Relaxed surfaces of PbGeTeO6 (P312)

Miller indices refer to the conventional cell with roughly a = 5.1 Å, c = 5.4 Å. A slab's termination, or an adsorbate's site, needn't be the most stable one. Unless it was free, the lattice is the bulk crystal's, which may come from another functional.

A (0001) slab with H added as an adsorbate (4 Ge, 1 H, 24 O, 4 Pb and 4 Te atoms, net moment 1 μB), relaxed in RPBE with the first 25 atoms held:
37
Lattice="5.214 0 0 0 9.0308 0 0 0 25.6653" pbc="T T F"
Pb 0.003 9.016 6.413
O 3.258 9.019 7.64
O 0.981 1.666 7.672
O 3.648 2.744 7.652
O 0.607 4.497 7.697
O 3.61 6.322 7.657
O 1.003 7.372 7.683
Te 2.641 1.534 8.778
Ge 5.192 3.048 8.751
Te 5.19 5.991 8.752
Ge 2.638 7.492 8.795
O 1.584 2.793 9.838
O 1.614 6.256 9.842
O 2.032 9.015 9.827
O 4.242 1.738 9.9
O 4.575 4.501 9.907
O 4.22 7.304 9.902
Pb 5.193 0 11.603
Pb 2.628 4.515 11.562
O 0.993 1.74 13.323
O 3.601 2.789 13.263
O 0.575 4.5 13.338
O 3.579 6.254 13.266
O 1.023 7.308 13.327
O 3.246 9.016 13.259
Te 2.674 1.554 14.439
Ge 0.009 2.99 14.378
Te 5.192 6.032 14.389
Ge 2.654 7.522 14.35
O 1.595 3.013 15.514
O 4.516 4.553 15.514
O 1.651 6.121 15.452
O 4.229 7.331 15.465
O 4.343 1.843 15.562
H 0.963 8.695 15.71
O 1.943 8.724 15.691
Pb 2.598 4.544 16.811

A (0001) slab (4 Ge, 24 O, 4 Pb and 4 Te atoms), relaxed in RPBE with the first 25 atoms held:
36
Lattice="5.214 0 0 0 9.0308 0 0 0 25.6653" pbc="T T F"
Pb 0.003 9.016 6.413
O 3.258 9.019 7.64
O 0.981 1.666 7.672
O 3.648 2.744 7.652
O 0.607 4.497 7.697
O 3.61 6.322 7.657
O 1.003 7.372 7.683
Te 2.641 1.534 8.778
Ge 5.192 3.048 8.751
Te 5.19 5.991 8.752
Ge 2.638 7.492 8.795
O 1.584 2.793 9.838
O 1.614 6.256 9.842
O 2.032 9.015 9.827
O 4.242 1.738 9.9
O 4.575 4.501 9.907
O 4.22 7.304 9.902
Pb 5.193 0 11.603
Pb 2.628 4.515 11.562
O 0.993 1.74 13.323
O 3.601 2.789 13.263
O 0.575 4.5 13.338
O 3.579 6.254 13.266
O 1.023 7.308 13.327
O 3.246 9.016 13.259
Te 2.631 1.476 14.413
Ge 5.182 2.977 14.372
Te 5.18 6.049 14.387
Ge 2.628 7.562 14.416
O 4.21 1.807 15.51
O 1.606 2.859 15.481
O 4.562 4.502 15.523
O 1.627 6.179 15.491
O 4.172 7.257 15.514
O 2.001 9.012 15.468
Pb 2.604 4.5 16.753
